Relaxed structures from a DFT study of interstitial O near the interface of SiO2 on Si3N4

They can include metastable forms and reference structures, such as a clean host or a free molecule. Learned potentials proposed many of the starting structures, and made any amorphous part.

A periodic cell (H22N162O151Si194, charge -1, net moment 1 μB), relaxed in HSE06:
529
Lattice="11.3 11.3 0 -11.3 11.3 0 0.0291 0.0511 25.4063" pbc="T T T"
O -4.991 10.141 0.134
O 6.309 10.155 0.144
Si -4.428 8.621 0.247
Si 6.868 8.632 0.242
Si -8.079 9.726 0.298
Si 3.22 9.742 0.314
O -0.799 10.587 0.329
O 10.492 10.594 0.33
N 1.799 17.776 0.349
O -2.3 5.916 0.371
N 1.798 6.482 0.355
N -0.575 7.872 0.442
O -2.287 17.202 0.36
N -0.577 19.172 0.431
Si -1.67 2.26 0.706
Si -1.654 13.558 0.696
O 4.996 5.934 0.796
N -7.102 8.368 0.815
N 4.198 8.38 0.814
O 4.999 17.222 0.806
O -0.219 2.956 0.949
N 1.683 9.277 0.886
N 1.68 20.569 0.866
O -0.206 14.255 0.951
Si 1.151 2.033 1.069
N -7.515 11.145 1.071
N 3.786 11.154 1.098
Si 1.163 13.329 1.066
Si -5.173 16.11 1.085
Si 6.132 16.1 1.1
N -2.998 3.104 1.313
Si 3.481 3.84 1.325
Si -5.785 10.913 1.274
Si 5.517 10.92 1.291
N -2.989 14.403 1.286
Si 3.487 15.138 1.336
Si -1.287 6.621 1.417
Si -1.284 17.92 1.406
N -5.023 12.342 1.605
N 6.275 12.346 1.637
O 2.565 13.847 1.684
O -8.742 13.852 1.679
N -6.207 14.822 1.719
N 5.094 14.818 1.741
N -4.667 7.967 1.835
N 6.631 7.969 1.826
N -2.026 12.18 1.829
N 9.265 12.179 1.841
Si -0.671 11.134 1.887
Si 10.621 11.135 1.888
N -0.093 5.515 2.01
Si 1.527 6.143 1.975
N -0.088 16.817 2.002
Si 1.532 17.442 1.97
Si -3.517 12.904 2.068
Si 7.78 12.906 2.097
N 0.674 0.892 2.221
N 0.689 12.186 2.217
N 2.717 4.971 2.333
N 2.719 16.268 2.342
N -4.185 5.288 2.443
Si -6.261 8.422 2.378
Si 5.039 8.425 2.376
N -4.182 16.59 2.427
Si 1.313 9.202 2.583
Si 1.309 20.499 2.564
Si -5.774 13.461 2.707
Si 5.526 13.463 2.741
Si -3.26 3.901 2.825
N -6.092 10.064 2.792
N 5.215 10.063 2.804
Si -3.256 15.2 2.796
N -0.312 21.073 2.847
N -2.145 7.109 2.905
N -0.309 9.78 2.859
Si -7.543 11.027 2.866
Si 3.767 11.027 2.894
Si -3.897 18.231 2.949
N -2.142 18.417 2.89
H -1.024 20.357 2.936
Si -3.899 6.928 2.961
H -1.018 9.062 2.954
N 1.479 7.552 3.082
N 1.485 18.851 3.074
N -4.219 13.852 3.399
N 7.08 13.854 3.433
Si -0.314 4.62 3.464
H 3.629 6.901 3.481
N -8.916 10.195 3.49
N 2.396 10.188 3.519
Si -0.311 15.924 3.454
H 3.628 18.201 3.478
N -6.99 12.572 3.605
N 4.316 12.57 3.648
N 0.882 3.427 3.739
N -6.884 7.491 3.693
N 4.412 7.5 3.692
N 0.882 14.727 3.743
N -1.801 15.156 3.729
Si 0.707 1.697 3.835
N -1.801 3.847 3.751
Si 2.385 4.242 3.843
Si 0.722 12.994 3.832
Si 2.386 15.543 3.854
H -1.567 1.887 4.125
H -1.558 13.171 4.112
N -0.819 12.572 4.444
N -0.833 1.289 4.467
Si -1.64 6.705 4.538
Si -1.635 18.03 4.527
N -0.128 5.997 4.645
N -4.466 7.376 4.586
N 6.835 7.39 4.57
N -0.131 17.304 4.636
N 2.426 5.67 4.721
Si 1.355 6.921 4.728
N 2.424 16.972 4.732
Si 1.352 18.224 4.721
N -9.329 12.445 4.887
N 1.971 12.442 4.909
N 3.446 3.529 4.974
N 3.432 14.826 5.002
N -2.861 5.543 5.117
Si -9.403 10.721 5.083
Si 1.913 10.716 5.109
Si -7.766 13.165 5.077
Si 3.534 13.164 5.123
N -2.851 16.866 5.104
Si -6.048 7.201 5.165
Si 5.257 7.218 5.159
H -3.842 13.748 5.17
H 7.412 13.762 5.26
Si -2.255 15.331 5.446
Si -2.26 4.014 5.476
N 0.349 10.4 5.675
N 0.331 21.72 5.659
N -2.026 7.757 5.849
Si -0.994 11.59 5.772
Si 10.287 11.62 5.807
N -2.029 19.098 5.833
Si 3.33 4.992 5.944
Si -3.509 6.838 5.928
N -3.195 13.997 5.928
Si -3.502 18.162 5.912
N 4.888 5.672 6.001
N 8.075 14.011 6
Si 3.311 16.292 5.968
N 4.875 16.958 6.029
N 1.882 7.694 6.212
N -8.205 10.132 6.192
N 3.091 10.145 6.248
H -5.695 10.681 6.218
N 1.86 19.001 6.206
N -2.35 10.65 6.253
N 8.926 10.697 6.317
H -0.438 5.002 6.372
H -0.462 16.329 6.383
H 5.57 10.681 6.464
N -6.226 8.275 6.551
N 5.087 8.28 6.558
N -7.078 12.819 6.626
N -1.107 4.298 6.657
N 4.186 12.84 6.703
N -1.124 15.614 6.653
Si -7.937 8.522 6.784
Si 3.377 8.522 6.803
Si -1.989 9.061 6.891
Si -6.939 11.107 6.854
Si -1.995 20.392 6.901
Si 4.289 11.136 6.996
N -0.547 0.834 7.345
N -0.562 12.134 7.312
N 2.313 5.161 7.353
N -4.295 6.547 7.399
Si 0.362 10.624 7.385
N 2.272 16.47 7.369
Si -5.48 16.573 7.409
Si 5.803 16.56 7.444
N -4.278 17.863 7.385
Si 0.377 21.933 7.366
Si -3.804 13.774 7.51
Si 7.508 13.778 7.608
N -5.199 14.844 7.585
Si 1.86 6.777 7.737
N -3.595 9.148 7.724
Si -3.288 10.879 7.719
N 6.085 14.835 7.686
Si 1.826 18.097 7.737
N 7.724 9.161 7.775
Si 8.027 10.898 7.832
N -4.469 12.143 7.836
Si -4.967 8.129 7.852
Si 6.351 8.14 7.864
N -0.531 9.263 7.945
N -0.521 20.581 7.932
N 6.826 12.166 7.976
Si -6.576 13.838 8.016
N -9.635 11.492 8.102
Si 4.678 13.856 8.115
N 0.641 3.129 8.23
Si -0.998 3.761 8.238
N 1.629 11.496 8.155
Si -1.048 15.092 8.241
N 3.191 7.681 8.324
N 0.579 14.448 8.271
N 3.174 18.983 8.307
Si 0.559 1.47 8.444
Si 0.528 12.784 8.415
N -2.303 2.67 8.526
N -2.367 14.003 8.49
Si 2.002 4.041 8.604
N -6.993 10.786 8.568
Si 1.941 15.369 8.63
N 4.211 10.848 8.72
N 4.946 5.54 8.831
N -7.961 14.396 8.836
N 0.604 6.923 8.919
N 3.25 14.394 8.89
N 4.902 16.836 8.851
N 0.577 18.268 8.927
N -2.421 11.154 9.173
Si -5.59 11.642 9.154
Si 0.247 8.57 9.29
Si -8.604 10.908 9.316
N 8.928 11.145 9.278
Si 5.66 11.682 9.265
Si 0.264 19.927 9.29
Si 4.326 7.001 9.437
Si 2.587 10.956 9.45
Si 4.297 18.313 9.434
N -5.679 8.135 9.459
N 5.637 8.143 9.473
N -1.055 4.846 9.567
Si -1.898 12.751 9.575
N -6.11 13.149 9.606
N -1.096 16.168 9.574
H -6.006 16.261 9.585
H 5.267 16.281 9.615
Si 9.477 12.753 9.68
N 5.066 13.164 9.734
N 1.741 20.837 9.823
N 1.687 9.527 9.871
N -0.121 1.288 10.045
N -0.221 12.56 9.968
N 1.749 4.813 10.128
H -1.97 16.193 10.076
N 1.668 16.153 10.146
H -1.784 4.619 10.228
Si 0.278 5.705 10.182
Si 0.214 17.072 10.188
N -4.829 10.638 10.267
N 6.454 10.655 10.319
Si -7.608 13.584 10.348
Si 3.526 13.601 10.429
N -8.649 12.201 10.507
Si -3.249 11.163 10.663
Si 8.026 11.222 10.729
N 2.388 12.279 10.683
Si -5.431 9.136 10.834
N -0.403 8.629 10.872
Si 5.857 9.143 10.858
N 8.326 12.933 10.939
N -0.377 20.048 10.874
N 3.878 6.46 11.014
H -2.504 6.976 11.016
N -2.869 12.862 10.965
N 3.84 17.8 11.02
H -2.505 18.446 10.983
Si 2.956 4.975 11.322
Si -10.239 12.273 11.3
Si 2.873 16.351 11.336
Si 0.627 12.135 11.373
Si 1.197 20.583 11.437
Si 1.154 9.171 11.463
Si -1.331 7.474 11.744
N -7.555 14.75 11.657
N 3.574 14.799 11.712
Si -1.34 18.926 11.742
N -0.118 6.204 11.813
N -0.168 17.615 11.814
O -4.248 8.735 11.903
N 4.439 9.121 11.902
N -6.825 9.175 11.9
O 7.035 8.803 11.955
N -2.597 10.744 12.219
N -10.296 10.764 12.199
Si -7.551 7.65 12.303
Si 3.745 7.583 12.304
N 0.881 10.639 12.263
O 1.112 2.099 12.414
N 2.021 7.974 12.404
N 8.556 10.943 12.361
N 2.035 19.361 12.381
Si -2.232 12.456 12.477
Si 8.69 12.717 12.584
N -0.532 12.879 12.59
O 2.262 5.384 12.746
O 2.176 16.763 12.757
N -1.239 2.303 12.914
Si 1.15 6.55 12.923
Si 1.119 17.985 12.907
Si -3.861 9.92 12.991
Si 7.336 10.012 13.05
N -5.203 11.052 13.016
O -5.7 16.007 12.955
O 5.542 15.959 12.99
N 5.925 11.048 13.062
N -1.711 8.108 13.288
Si 4.506 10.16 13.324
Si -6.697 10.255 13.301
Si -6.794 14.806 13.263
Si 4.361 14.854 13.288
N -1.744 19.552 13.289
H -1.116 8.897 13.514
O 3.156 11.018 13.534
O -8.018 11.156 13.519
H -1.191 20.375 13.504
O -5.897 13.523 13.611
N -6.663 7.038 13.735
N 4.629 7.007 13.748
O -3.264 12.932 13.656
O 7.561 13.146 13.672
O 4.964 13.425 13.667
Si 1.595 10.686 13.805
Si -9.622 10.892 13.757
Si 0.158 2.124 13.89
Si -5.331 5.923 13.919
O -3.882 6.712 13.875
Si -4.792 12.429 13.948
Si -5.296 17.246 13.909
O -3.869 18.071 13.861
Si 6.166 12.439 14.015
Si 0.076 13.164 14.138
O 1.131 14.372 14.203
O 0.983 3.408 14.491
O 0.797 6.813 14.496
Si -2.907 7.893 14.492
O -10.419 12.038 14.496
O 0.781 18.284 14.473
Si -2.939 19.282 14.491
O 3.556 3.702 14.602
N -3.731 9.407 14.634
O 0.87 11.841 14.633
O 1.447 20.854 14.64
O 1.352 9.368 14.673
N 7.476 9.456 14.674
O 3.474 15.178 14.65
N -6.444 9.542 14.873
N 4.756 9.484 14.912
O -1.013 2.097 15.159
Si -6.808 7.924 15.215
Si 4.452 7.856 15.239
O -1.086 13.445 15.203
O -5.069 16.465 15.322
O 6.162 16.457 15.343
Si 1.454 7.963 15.449
Si 2.162 14.623 15.439
Si 1.485 19.44 15.397
Si 2.206 3.374 15.51
O -4.884 11.805 15.457
O 6.168 11.798 15.517
Si -5.011 10.17 15.616
Si 6.172 10.153 15.654
O 2.976 7.577 15.798
O 2.999 19.006 15.756
O -2.185 7.712 15.924
O -2.233 19.075 15.928
O 2.375 13.2 16.246
O -5.722 7.394 16.328
O 5.554 7.363 16.344
O -8.913 13.215 16.274
O 1.434 15.674 16.475
Si -1.013 1.978 16.721
O 1.691 4.471 16.659
Si -4.995 5.98 16.719
Si -4.995 17.264 16.718
Si -1.099 13.287 16.802
O -0.856 17.123 16.837
O 0.795 19.602 16.843
O -0.795 5.772 16.855
O 0.796 8.209 16.898
Si -2.003 6.768 17.223
O -5.153 9.956 17.233
O -2.574 12.808 17.173
O 8.783 12.9 17.16
Si -2.047 18.136 17.225
O 0.069 0.913 17.289
O -3.499 6.115 17.33
O 6.091 9.915 17.265
O 0.066 12.296 17.296
Si 0.255 4.674 17.439
Si -9.633 12.21 17.374
Si 1.67 12.204 17.372
Si 0.121 15.979 17.409
O -3.521 17.451 17.363
O -0.598 3.329 17.498
O -9.309 10.588 17.488
O 1.935 10.576 17.47
O -0.82 14.685 17.522
O -5.841 16.387 17.731
O 5.465 16.441 17.773
Si 1.202 9.244 18.092
Si 1.217 20.577 18.079
O -6.614 14.063 18.395
O 4.676 14.101 18.382
Si 7.993 13.09 18.528
O -1.662 7.518 18.638
Si -5.476 10.75 18.616
Si 5.837 10.771 18.622
Si -3.341 13.065 18.559
O -4.029 14.53 18.605
O 7.267 14.541 18.608
O -1.666 18.861 18.637
O -0.217 9.695 18.735
O -4.472 11.976 18.729
O 6.866 11.979 18.656
O 2.264 12.862 18.73
Si -5.505 15.188 18.739
Si 5.802 15.21 18.746
O -0.194 21.016 18.75
O -6.925 11.443 18.783
O 4.389 11.473 18.779
O -9.047 12.856 18.751
O 0.514 16.383 18.907
O 0.506 5.134 18.96
Si -7.488 12.923 19.143
Si 3.825 12.948 19.132
O 2.085 8.408 19.198
O 2.084 19.689 19.164
Si -1.334 8.836 19.536
Si -1.324 20.175 19.541
O -2.262 12.785 19.72
O 9.033 12.802 19.725
O -2.745 9.574 19.781
O 8.562 9.608 19.79
O -5.27 9.811 19.929
O 6.035 9.857 19.952
O 3.838 6.58 20.215
O -5.565 15.928 20.169
O 5.729 15.916 20.193
O 3.828 17.867 20.206
Si 0.72 4.991 20.538
Si 2.503 7.482 20.484
Si 0.71 16.27 20.499
Si 2.49 18.772 20.454
O 1.821 3.822 20.742
O -7.395 13.407 20.683
O 3.907 13.419 20.674
O 1.817 15.112 20.717
Si -3.94 9.828 20.856
Si 7.37 9.857 20.87
O 1.301 17.738 20.904
O 1.325 6.452 20.96
O -0.707 8.737 21.046
Si 4.836 5.616 21.075
Si 4.824 16.914 21.08
O -0.706 20.055 21.053
Si -2.344 12.274 21.25
O -0.653 4.571 21.347
Si 8.961 12.298 21.252
O -0.663 15.844 21.305
Si 3.12 3.248 21.51
O -3.647 11.309 21.503
O 7.659 11.335 21.52
Si 3.112 14.55 21.503
O -1.075 11.349 21.618
O 10.23 11.369 21.624
O 2.88 8.472 21.724
O 2.855 19.755 21.701
O 3.988 4.546 21.954
O -5.523 6.531 21.985
O 5.794 6.53 21.979
O -4.037 8.696 22.013
O 7.267 8.712 22.014
O -2.344 13.69 22.044
O 3.965 15.852 21.959
O -2.34 2.411 22.05
Si -0.472 9.943 22.134
Si -0.469 21.263 22.138
O -10.191 10.263 22.375
O 1.104 10.257 22.367
Si -1.264 3.552 22.486
Si -1.272 14.842 22.465
O -8.643 13.774 22.826
O 2.644 13.764 22.809
Si -4.496 7.39 22.877
Si 6.807 7.404 22.873
O -0.021 2.682 23.018
Si -9.121 9.199 22.955
Si 2.184 9.215 22.968
O -0.026 13.985 23.012
O -3.221 6.467 23.28
O -3.215 17.787 23.282
O -1.171 9.449 23.502
O -1.17 20.762 23.502
Si 1.403 2.946 23.691
O -1.979 4.316 23.726
Si 1.399 14.242 23.686
O -1.991 15.62 23.693
O 1.444 4.624 23.766
O 1.278 8.155 23.804
O 1.451 15.918 23.761
O 1.273 19.437 23.787
O 3.673 6.553 24.015
O 3.681 17.841 24.018
O -8.081 9.812 24.052
O 3.21 9.844 24.068
N -5.184 7.777 24.4
N 6.109 7.793 24.392
Si -2.973 16.665 24.438
Si -2.975 5.361 24.451
Si 2.537 5.511 24.589
Si 2.543 16.802 24.589
H -1.74 13.123 24.732
H 9.53 13.125 24.742
O 1.501 1.891 24.918
O 1.506 13.19 24.913
O -4.381 4.763 25.037
O -4.383 16.073 25.024
Si -6.591 7.161 25.145
Si 4.704 7.174 25.138
Si -1.339 9.267 25.093
Si -1.341 20.573 25.09
O 3.356 4.245 25.185
O 3.357 15.537 25.194
Si 1.079 8 25.394
O -2.855 8.883 25.362
O 8.442 8.886 25.357
Si 1.077 19.291 25.379
